Relaxed structures: P6/mmm HfB2(10-11) on I-42m Cu2ZnSiTe4(103)

9 cells of HfB2(10-11) on 2 of Cu2ZnSiTe4(103), with [14-5-6] along [3-1-1]; the film is strained by +3.5% and −0.8% in the plane and +0.0% along its normal. The learned potential PET-MAD placed the film on the substrate, for up to three pairs of terminations. DFT then relaxed up to 6 Å on each side of the interface, with the rest of the substrate held and the rest of the film rigid, and the same atoms of each slab alone.

The interface (108 B, 28 Cu, 54 Hf, 14 Si, 56 Te and 14 Zn atoms), relaxed in r2SCAN+rVV10:
274
Lattice="2.976 10.714 0 -11.9041 0 0 0 0 48" pbc="T T F"
Te -10.407 1.94 6.584
Te -4.455 1.94 6.584
Te -7.47 8.524 7.168
Te -1.518 8.524 7.168
Si -11.391 0.008 7.644
Si -5.439 0.008 7.644
Te -7.192 4.541 8.119
Te -1.24 4.541 8.119
Cu -8.52 6.648 8.443
Cu -2.568 6.648 8.443
Zn -8.837 2.552 8.622
Zn -2.885 2.552 8.622
Te -7.454 0.246 9.082
Te -1.502 0.246 9.082
Cu -6.144 8.975 9.33
Cu -0.192 8.975 9.33
Te -4.583 6.98 9.862
Te 1.369 6.98 9.862
Si -5.947 4.864 10.275
Si 0.005 4.864 10.275
Te -10.436 2.835 10.76
Te -4.484 2.835 10.76
Cu -5.956 0.776 11.091
Cu -0.004 0.776 11.091
Te -7.419 9.479 11.512
Te -1.467 9.479 11.512
Zn -8.928 7.342 11.934
Zn -2.976 7.342 11.934
Te -7.392 5.213 12.365
Te -1.44 5.213 12.365
Cu -8.928 3.225 12.757
Cu -2.976 3.225 12.757
Te -7.488 1.158 13.096
Te -1.536 1.158 13.096
Si -5.952 9.822 13.579
Si 0 9.822 13.579
Te -4.512 7.773 14.063
Te 1.44 7.773 14.063
Cu -5.952 5.705 14.402
Cu 0 5.705 14.402
Te -10.368 3.717 14.794
Te -4.416 3.717 14.794
Zn -5.952 1.588 15.225
Zn 0 1.588 15.225
Te -7.392 10.173 15.656
Te -1.44 10.173 15.656
Cu -8.928 8.185 16.047
Cu -2.976 8.185 16.047
Te -7.488 6.118 16.386
Te -1.536 6.118 16.386
Si -8.928 4.068 16.87
Si -2.976 4.068 16.87
Te -7.488 2.019 17.354
Te -1.536 2.019 17.354
Cu -5.952 10.665 17.692
Cu 0 10.665 17.692
Te -4.416 8.677 18.084
Te 1.536 8.677 18.084
Zn -5.952 6.548 18.515
Zn 0 6.548 18.515
Te -10.368 4.419 18.946
Te -4.416 4.419 18.946
Cu -5.952 2.431 19.338
Cu 0 2.431 19.338
Te -10.464 0.363 19.676
Te -4.512 0.363 19.676
Si -8.928 9.028 20.16
Si -2.976 9.028 20.16
Te -7.488 6.979 20.644
Te -1.536 6.979 20.644
Cu -8.928 4.911 20.983
Cu -2.976 4.911 20.983
Te -7.392 2.923 21.374
Te -1.44 2.923 21.374
Zn -8.928 0.794 21.805
Zn -2.976 0.794 21.805
Te -4.416 9.379 22.236
Te 1.536 9.379 22.236
Cu -5.952 7.391 22.628
Cu 0 7.391 22.628
Te -4.512 5.323 22.966
Te 1.44 5.323 22.966
Si -5.952 3.274 23.45
Si 0 3.274 23.45
Te -10.495 1.241 23.909
Te -4.393 1.3 24.016
Cu -2.847 9.941 24.164
Cu -8.979 9.915 24.315
Te -1.472 7.845 24.552
Te -7.501 7.85 24.595
Zn -8.96 5.68 25.125
Zn -2.937 5.687 25.098
Te -7.277 3.724 25.65
Te -1.297 3.672 25.643
Cu -8.971 1.871 25.776
Te -4.651 10.412 25.907
Cu -2.948 1.726 26.171
Si -5.754 8.18 26.424
Te 1.513 10.29 26.414
Si 0.081 8.215 26.587
Te 1.212 6.006 27.217
Te -4.505 6.114 27.235
Te -1.861 9.147 27.835
Te -4.718 2.196 28.086
Te -9.837 2.539 28.215
Zn -6.97 0.433 28.313
Zn -1.85 2.533 28.252
Te -7.341 8.959 28.251
Cu -6.566 4.273 28.377
Cu 2.029 8.078 28.428
Cu -0.001 4.065 28.898
Cu -3.013 7.247 28.942
B -4.253 1.499 30.247
B -7.198 5.049 30.238
B -7.226 0.315 30.324
B -1.278 2.661 30.256
B -10.194 3.935 30.288
B -4.211 6.2 30.345
B -1.264 7.345 30.337
B 1.71 8.647 30.333
B -7.221 9.9 30.355
Hf -8.025 2.633 30.537
Hf 0.881 6.257 30.535
Hf -2.107 0.236 30.607
Hf -11.062 1.425 30.605
Hf -5.065 3.822 30.599
Hf -2.107 5.021 30.621
Hf -8.068 7.375 30.597
Hf -5.084 8.59 30.622
Hf -2.122 9.753 30.596
B -8.883 5.014 30.826
B -8.901 0.233 30.919
B -2.941 2.625 30.923
B 0.049 3.815 30.944
B -5.903 6.184 30.865
B 0.019 8.56 30.89
B -8.907 9.788 30.904
B -5.921 1.415 30.966
B -2.949 7.335 31.007
B -9.283 1.287 32.334
B -6.293 2.487 32.349
B -0.346 4.874 32.34
B -9.277 6.041 32.326
B -6.296 7.233 32.337
B -0.36 9.619 32.346
B -0.359 0.1 32.356
B -3.319 3.679 32.358
B -3.331 8.441 32.368
Hf -7.139 0.069 32.72
Hf -4.162 1.269 32.707
Hf -1.194 2.449 32.704
Hf -10.11 3.629 32.696
Hf -7.133 4.833 32.692
Hf -4.165 6.028 32.748
Hf -1.191 7.221 32.735
Hf 1.779 8.392 32.713
Hf -7.141 9.579 32.73
B -2.035 0.04 33.049
B -7.98 2.434 33.031
B 0.954 6.002 33.037
B -7.981 7.187 33.037
B -10.957 1.238 33.056
B -5.002 3.619 33.06
B -2.024 4.805 33.06
B -5.009 8.38 33.054
B -2.027 9.573 33.066
B -2.409 1.093 34.486
B 0.571 2.284 34.489
B -8.36 3.471 34.484
B -5.385 4.657 34.497
B -2.401 5.85 34.497
B 0.576 7.042 34.491
B -8.357 8.229 34.493
B -5.386 9.427 34.492
B -2.406 10.619 34.493
Hf -9.197 1.066 34.838
Hf -6.22 2.255 34.84
Hf -3.244 3.44 34.847
Hf -0.266 4.633 34.836
Hf -9.198 5.823 34.832
Hf -6.227 7.015 34.843
Hf -3.248 8.211 34.849
Hf -0.27 9.397 34.844
Hf 2.707 10.59 34.842
B -4.082 1.033 35.201
B -1.106 2.223 35.201
B -10.034 3.413 35.201
B -7.058 4.604 35.201
B -4.082 5.794 35.201
B -1.106 6.985 35.201
B 1.871 8.175 35.201
B -7.058 9.366 35.201
B -4.082 10.556 35.201
B -7.439 0.888 36.621
B -4.463 2.079 36.621
B -1.487 3.269 36.621
B -10.415 4.46 36.621
B -7.439 5.65 36.621
B -4.463 6.841 36.621
B -1.487 8.031 36.621
B 1.489 9.222 36.621
B -7.439 10.412 36.621
Hf -2.321 0.855 36.969
Hf -11.249 2.045 36.969
Hf -8.273 3.235 36.969
Hf -5.297 4.426 36.969
Hf -2.321 5.616 36.969
Hf 0.655 6.807 36.969
Hf -8.273 7.997 36.969
Hf -5.297 9.188 36.969
Hf -2.321 10.378 36.969
B -9.113 0.829 37.321
B -6.137 2.019 37.321
B -3.161 3.21 37.321
B -0.185 4.4 37.321
B -9.113 5.59 37.321
B -6.137 6.781 37.321
B -3.161 7.971 37.321
B -0.185 9.162 37.321
B 2.791 10.352 37.321
B -0.565 0.688 38.765
B -9.493 1.878 38.765
B -6.517 3.068 38.765
B -3.541 4.259 38.765
B -0.565 5.449 38.765
B -9.493 6.64 38.765
B -6.517 7.83 38.765
B -3.541 9.021 38.765
B -0.565 10.211 38.765
Hf -7.355 0.67 39.064
Hf -4.379 1.861 39.064
Hf -1.403 3.051 39.064
Hf -10.331 4.241 39.064
Hf -7.355 5.432 39.064
Hf -4.379 6.622 39.064
Hf -1.403 7.813 39.064
Hf 1.573 9.003 39.064
Hf -7.355 10.194 39.064
B -2.245 0.645 39.455
B -11.173 1.835 39.455
B -8.197 3.026 39.455
B -5.221 4.216 39.455
B -2.245 5.407 39.455
B 0.731 6.597 39.455
B -8.197 7.787 39.455
B -5.221 8.978 39.455
B -2.245 10.168 39.455
B -5.611 0.532 40.972
B -2.635 1.723 40.972
B 0.341 2.913 40.972
B -8.587 4.104 40.972
B -5.611 5.294 40.972
B -2.635 6.485 40.972
B 0.341 7.675 40.972
B -8.587 8.866 40.972
B -5.611 10.056 40.972
Hf -0.496 0.494 41.197
Hf -9.424 1.684 41.197
Hf -6.448 2.875 41.197
Hf -3.472 4.065 41.197
Hf -0.496 5.255 41.197
Hf -9.424 6.446 41.197
Hf -6.448 7.636 41.197
Hf -3.472 8.827 41.197
Hf -0.496 10.017 41.197
B -7.313 0.53 41.453
B -4.337 1.721 41.453
B -1.361 2.911 41.453
B -10.289 4.102 41.453
B -7.313 5.292 41.453
B -4.337 6.482 41.453
B -1.361 7.673 41.453
B 1.615 8.863 41.453
B -7.313 10.054 41.453

The strained slab of P6/mmm HfB2(10-11) alone (108 B and 54 Hf atoms), relaxed in r2SCAN+rVV10:
162
Lattice="2.976 10.714 0 -11.9041 0 0 0 0 25.6" pbc="T T F"
B -7.176 0.198 7.226
B -4.2 1.388 7.226
B -1.224 2.579 7.226
B -10.152 3.769 7.226
B -7.176 4.959 7.226
B -4.2 6.15 7.226
B -1.224 7.34 7.226
B 1.752 8.531 7.226
B -7.176 9.721 7.226
Hf -2.095 0.274 7.474
Hf -11.023 1.464 7.474
Hf -8.047 2.655 7.474
Hf -5.071 3.845 7.474
Hf -2.095 5.036 7.474
Hf 0.881 6.226 7.474
Hf -8.047 7.417 7.474
Hf -5.071 8.607 7.474
Hf -2.095 9.797 7.474
B -8.883 0.196 7.741
B -5.907 1.386 7.741
B -2.93 2.577 7.741
B 0.045 3.767 7.741
B -8.882 4.957 7.741
B -5.907 6.148 7.741
B -2.93 7.338 7.741
B 0.046 8.529 7.741
B -8.883 9.719 7.741
B -0.341 0.104 9.216
B -9.269 1.295 9.216
B -6.293 2.485 9.216
B -3.317 3.676 9.216
B -0.341 4.866 9.216
B -9.269 6.056 9.216
B -6.293 7.247 9.216
B -3.317 8.437 9.216
B -0.341 9.628 9.216
Hf -7.134 0.078 9.632
Hf -4.158 1.268 9.632
Hf -1.182 2.458 9.632
Hf -10.11 3.649 9.632
Hf -7.134 4.839 9.632
Hf -4.158 6.03 9.632
Hf -1.182 7.22 9.632
Hf 1.794 8.411 9.632
Hf -7.134 9.601 9.632
B -2.019 0.054 9.931
B -10.947 1.245 9.931
B -7.971 2.435 9.931
B -4.995 3.626 9.931
B -2.019 4.816 9.931
B 0.957 6.006 9.931
B -7.971 7.197 9.931
B -4.995 8.387 9.931
B -2.019 9.578 9.931
B -2.398 1.1 11.384
B 0.578 2.29 11.384
B -8.351 3.481 11.384
B -5.375 4.671 11.384
B -2.398 5.862 11.384
B 0.578 7.052 11.384
B -8.351 8.242 11.384
B -5.375 9.433 11.384
B -2.398 10.623 11.384
Hf -9.192 1.079 11.731
Hf -6.216 2.269 11.731
Hf -3.24 3.46 11.731
Hf -0.264 4.65 11.731
Hf -9.192 5.841 11.731
Hf -6.216 7.031 11.731
Hf -3.24 8.222 11.731
Hf -0.264 9.412 11.731
Hf 2.712 10.602 11.731
B -4.075 1.045 12.092
B -1.099 2.235 12.092
B -10.027 3.426 12.092
B -7.051 4.616 12.092
B -4.075 5.806 12.092
B -1.099 6.997 12.092
B 1.877 8.187 12.092
B -7.051 9.378 12.092
B -4.075 10.568 12.092
B -7.433 0.9 13.513
B -4.457 2.091 13.513
B -1.481 3.281 13.513
B -10.409 4.472 13.513
B -7.433 5.662 13.513
B -4.457 6.853 13.513
B -1.481 8.043 13.513
B 1.495 9.234 13.513
B -7.433 10.424 13.513
Hf -2.315 0.867 13.861
Hf -11.243 2.057 13.861
Hf -8.267 3.247 13.861
Hf -5.291 4.438 13.861
Hf -2.315 5.628 13.861
Hf 0.661 6.819 13.861
Hf -8.267 8.009 13.861
Hf -5.291 9.2 13.861
Hf -2.315 10.39 13.861
B -9.107 0.841 14.213
B -6.131 2.031 14.213
B -3.155 3.221 14.213
B -0.178 4.412 14.213
B -9.107 5.602 14.213
B -6.131 6.793 14.213
B -3.155 7.983 14.213
B -0.178 9.174 14.213
B 2.797 10.364 14.213
B -0.559 0.7 15.657
B -9.487 1.89 15.657
B -6.511 3.08 15.657
B -3.535 4.271 15.657
B -0.559 5.461 15.657
B -9.487 6.652 15.657
B -6.511 7.842 15.657
B -3.535 9.033 15.657
B -0.559 10.223 15.657
Hf -7.349 0.682 15.956
Hf -4.373 1.873 15.956
Hf -1.397 3.063 15.956
Hf -10.325 4.253 15.956
Hf -7.349 5.444 15.956
Hf -4.373 6.634 15.956
Hf -1.397 7.825 15.956
Hf 1.579 9.015 15.956
Hf -7.349 10.206 15.956
B -2.239 0.657 16.347
B -11.167 1.847 16.347
B -8.191 3.038 16.347
B -5.215 4.228 16.347
B -2.239 5.418 16.347
B 0.737 6.609 16.347
B -8.191 7.799 16.347
B -5.215 8.99 16.347
B -2.239 10.18 16.347
B -5.605 0.544 17.864
B -2.629 1.735 17.864
B 0.347 2.925 17.864
B -8.581 4.116 17.864
B -5.605 5.306 17.864
B -2.629 6.497 17.864
B 0.347 7.687 17.864
B -8.581 8.877 17.864
B -5.605 10.068 17.864
Hf -0.49 0.506 18.089
Hf -9.418 1.696 18.089
Hf -6.442 2.887 18.089
Hf -3.466 4.077 18.089
Hf -0.49 5.268 18.089
Hf -9.418 6.458 18.089
Hf -6.442 7.648 18.089
Hf -3.466 8.839 18.089
Hf -0.49 10.029 18.089
B -7.307 0.542 18.344
B -4.331 1.733 18.344
B -1.355 2.923 18.344
B -10.283 4.114 18.344
B -7.307 5.304 18.344
B -4.331 6.495 18.344
B -1.355 7.685 18.344
B 1.621 8.875 18.344
B -7.307 10.066 18.344

The interface (108 B, 28 Cu, 54 Hf, 14 Si, 56 Te and 14 Zn atoms), relaxed in r2SCAN+rVV10:
274
Lattice="2.976 10.714 0 -11.9041 0 0 0 0 48" pbc="T T F"
Te -4.023 10.177 6.652
Te 1.929 10.177 6.652
Te -10.125 5.977 7.089
Te -4.173 5.977 7.089
Cu -8.741 0.983 7.345
Cu -2.789 0.983 7.345
Zn -5.336 8.129 7.737
Zn 0.616 8.129 7.737
Te -10.564 2.143 8.416
Te -4.612 2.143 8.416
Cu -5.585 4.568 8.497
Cu 0.367 4.568 8.497
Si -8.812 10.651 8.845
Si -2.86 10.651 8.845
Te -7.473 8.517 9.288
Te -1.521 8.517 9.288
Cu -9.213 6.523 9.411
Cu -3.26 6.523 9.411
Te -7.483 4.61 10.09
Te -1.531 4.61 10.09
Zn -8.894 2.4 10.47
Zn -2.942 2.4 10.47
Te -7.382 0.25 10.877
Te -1.43 0.25 10.877
Cu -5.948 8.958 11.279
Cu 0.004 8.958 11.279
Te -4.497 6.899 11.636
Te 1.455 6.899 11.636
Si -5.952 4.862 12.112
Si 0 4.862 12.112
Te -10.464 2.813 12.596
Te -4.512 2.813 12.596
Cu -5.952 0.745 12.934
Cu 0 0.745 12.934
Te -7.392 9.471 13.326
Te -1.44 9.471 13.326
Zn -8.928 7.342 13.757
Zn -2.976 7.342 13.757
Te -7.392 5.213 14.188
Te -1.44 5.213 14.188
Cu -8.928 3.225 14.579
Cu -2.976 3.225 14.579
Te -7.488 1.158 14.918
Te -1.536 1.158 14.918
Si -5.952 9.822 15.402
Si 0 9.822 15.402
Te -4.512 7.773 15.886
Te 1.44 7.773 15.886
Cu -5.952 5.705 16.225
Cu 0 5.705 16.225
Te -10.368 3.717 16.616
Te -4.416 3.717 16.616
Zn -5.952 1.588 17.047
Zn 0 1.588 17.047
Te -7.392 10.173 17.478
Te -1.44 10.173 17.478
Cu -8.928 8.185 17.87
Cu -2.976 8.185 17.87
Te -7.488 6.118 18.208
Te -1.536 6.118 18.208
Si -8.928 4.068 18.692
Si -2.976 4.068 18.692
Te -7.488 2.019 19.176
Te -1.536 2.019 19.176
Cu -5.952 10.665 19.515
Cu 0 10.665 19.515
Te -4.416 8.677 19.907
Te 1.536 8.677 19.907
Zn -5.952 6.548 20.337
Zn 0 6.548 20.337
Te -10.368 4.419 20.768
Te -4.416 4.419 20.768
Cu -5.952 2.431 21.16
Cu 0 2.431 21.16
Te -10.464 0.363 21.499
Te -4.512 0.363 21.499
Si -8.928 9.028 21.983
Si -2.976 9.028 21.983
Te -7.488 6.979 22.467
Te -1.536 6.979 22.467
Cu -8.928 4.911 22.805
Cu -2.976 4.911 22.805
Te -7.392 2.923 23.197
Te -1.44 2.923 23.197
Zn -8.92 0.828 23.631
Zn -3.178 0.95 23.826
Te 1.37 9.44 23.982
Te -4.372 9.464 24.111
Cu -5.927 7.511 24.403
Cu -0.013 7.342 24.518
Te -4.546 5.396 24.609
Te -10.445 5.237 24.826
Si -0.077 3.253 25.324
Si -6.158 3.553 25.341
Te -10.434 1.277 25.843
Cu -8.963 9.979 25.848
Zn -7.986 4.945 26.137
Te -4.65 1.454 26.152
Te -7.75 7.716 26.163
Cu -3.065 10 26.299
Te -1.51 7.95 26.507
Zn -2.905 5.761 26.665
Te -1.421 3.755 27.383
Te -5.074 9.942 28.1
Te -5.085 5.607 28.155
Te 1.575 10.655 28.197
Te -7.458 2.733 28.33
Te 1.651 6.068 28.269
Cu -10.053 1.619 28.406
Si -6.964 8.236 28.457
Cu -3.651 1.169 28.768
Si -0.658 7.349 28.977
B -1.753 1.29 30.22
B -4.721 4.844 30.237
B -1.714 6.057 30.226
B -4.734 0.042 30.285
B -10.649 2.416 30.252
B -7.719 3.713 30.312
B 1.223 7.265 30.287
B -7.703 8.44 30.262
B -4.696 9.596 30.298
Hf -11.48 0.021 30.497
Hf -2.568 3.595 30.533
Hf 0.364 4.751 30.522
Hf 0.334 9.517 30.541
Hf -8.541 1.157 30.564
Hf -5.571 2.378 30.559
Hf -8.548 5.963 30.617
Hf -5.545 7.134 30.589
Hf -2.567 8.361 30.605
B -0.436 2.379 30.812
B -6.371 0.009 30.899
B -3.427 1.202 30.861
B -9.382 3.56 30.911
B -6.417 4.758 30.928
B -3.387 5.986 30.878
B -9.391 8.33 30.89
B -6.388 9.511 30.97
B -0.413 7.085 31.066
B -6.771 1.058 32.329
B -3.788 2.26 32.302
B -0.833 3.417 32.297
B -9.769 4.61 32.317
B -6.774 5.806 32.347
B -3.785 6.997 32.341
B 2.146 9.384 32.3
B -6.778 10.571 32.34
B -0.825 8.205 32.358
Hf -1.661 1.016 32.657
Hf -10.596 2.2 32.688
Hf -7.613 3.393 32.7
Hf -4.631 4.607 32.659
Hf -1.667 5.775 32.689
Hf 1.327 6.962 32.71
Hf -7.609 8.163 32.686
Hf -4.627 9.359 32.703
Hf -1.665 10.555 32.701
B -8.454 0.993 33.035
B -5.474 2.194 33.019
B -2.499 3.375 33.009
B 0.472 4.549 33.023
B -8.452 5.751 33.041
B -5.467 6.943 33.042
B -2.502 8.14 33.045
B 0.475 9.34 33.03
B -8.462 10.519 33.006
B 0.09 0.849 34.456
B -8.836 2.041 34.468
B -5.854 3.235 34.462
B -2.878 4.421 34.46
B 0.094 5.608 34.461
B -8.835 6.8 34.469
B -5.856 7.995 34.466
B -2.88 9.185 34.474
B 0.102 10.377 34.467
Hf -6.696 0.827 34.826
Hf -3.716 2.014 34.811
Hf -0.746 3.2 34.811
Hf -9.676 4.391 34.822
Hf -6.688 5.585 34.819
Hf -3.718 6.768 34.825
Hf -0.74 7.963 34.826
Hf 2.235 9.159 34.814
Hf -6.698 10.344 34.819
B -1.579 0.792 35.177
B -10.507 1.982 35.177
B -7.531 3.172 35.177
B -4.555 4.363 35.177
B -1.579 5.553 35.177
B 1.397 6.744 35.177
B -7.531 7.934 35.177
B -4.555 9.125 35.177
B -1.579 10.315 35.177
B -4.937 0.647 36.597
B -1.961 1.838 36.597
B -10.889 3.028 36.597
B -7.913 4.219 36.597
B -4.937 5.409 36.597
B -1.961 6.599 36.597
B 1.015 7.79 36.597
B -7.913 8.98 36.597
B -4.937 10.171 36.597
Hf -11.723 0.613 36.945
Hf -8.747 1.804 36.945
Hf -5.771 2.994 36.945
Hf -2.795 4.185 36.945
Hf 0.181 5.375 36.945
Hf -8.747 6.566 36.945
Hf -5.771 7.756 36.945
Hf -2.795 8.946 36.945
Hf 0.181 10.137 36.945
B -6.61 0.588 37.297
B -3.634 1.778 37.297
B -0.658 2.968 37.297
B -9.586 4.159 37.297
B -6.61 5.349 37.297
B -3.634 6.54 37.297
B -0.658 7.73 37.297
B 2.318 8.921 37.297
B -6.61 10.111 37.297
B -9.967 0.446 38.741
B -6.991 1.637 38.741
B -4.015 2.827 38.741
B -1.039 4.018 38.741
B -9.967 5.208 38.741
B -6.991 6.399 38.741
B -4.015 7.589 38.741
B -1.039 8.779 38.741
B 1.937 9.97 38.741
Hf -4.853 0.429 39.04
Hf -1.877 1.619 39.04
Hf -10.805 2.81 39.04
Hf -7.829 4 39.04
Hf -4.853 5.191 39.04
Hf -1.877 6.381 39.04
Hf 1.099 7.572 39.04
Hf -7.829 8.762 39.04
Hf -4.853 9.952 39.04
B -11.647 0.404 39.431
B -8.671 1.594 39.431
B -5.695 2.784 39.431
B -2.719 3.975 39.431
B 0.257 5.165 39.431
B -8.671 6.356 39.431
B -5.695 7.546 39.431
B -2.719 8.737 39.431
B 0.257 9.927 39.431
B -3.109 0.291 40.948
B -0.133 1.482 40.948
B -9.061 2.672 40.948
B -6.085 3.863 40.948
B -3.109 5.053 40.948
B -0.133 6.244 40.948
B -9.061 7.434 40.948
B -6.085 8.624 40.948
B -3.109 9.815 40.948
Hf -9.898 0.253 41.174
Hf -6.922 1.443 41.174
Hf -3.946 2.633 41.174
Hf -0.97 3.824 41.174
Hf -9.898 5.014 41.174
Hf -6.922 6.205 41.174
Hf -3.946 7.395 41.174
Hf -0.97 8.586 41.174
Hf 2.006 9.776 41.174
B -4.811 0.289 41.429
B -1.835 1.48 41.429
B -10.763 2.67 41.429
B -7.787 3.86 41.429
B -4.811 5.051 41.429
B -1.834 6.241 41.429
B 1.142 7.432 41.429
B -7.787 8.622 41.429
B -4.811 9.813 41.429
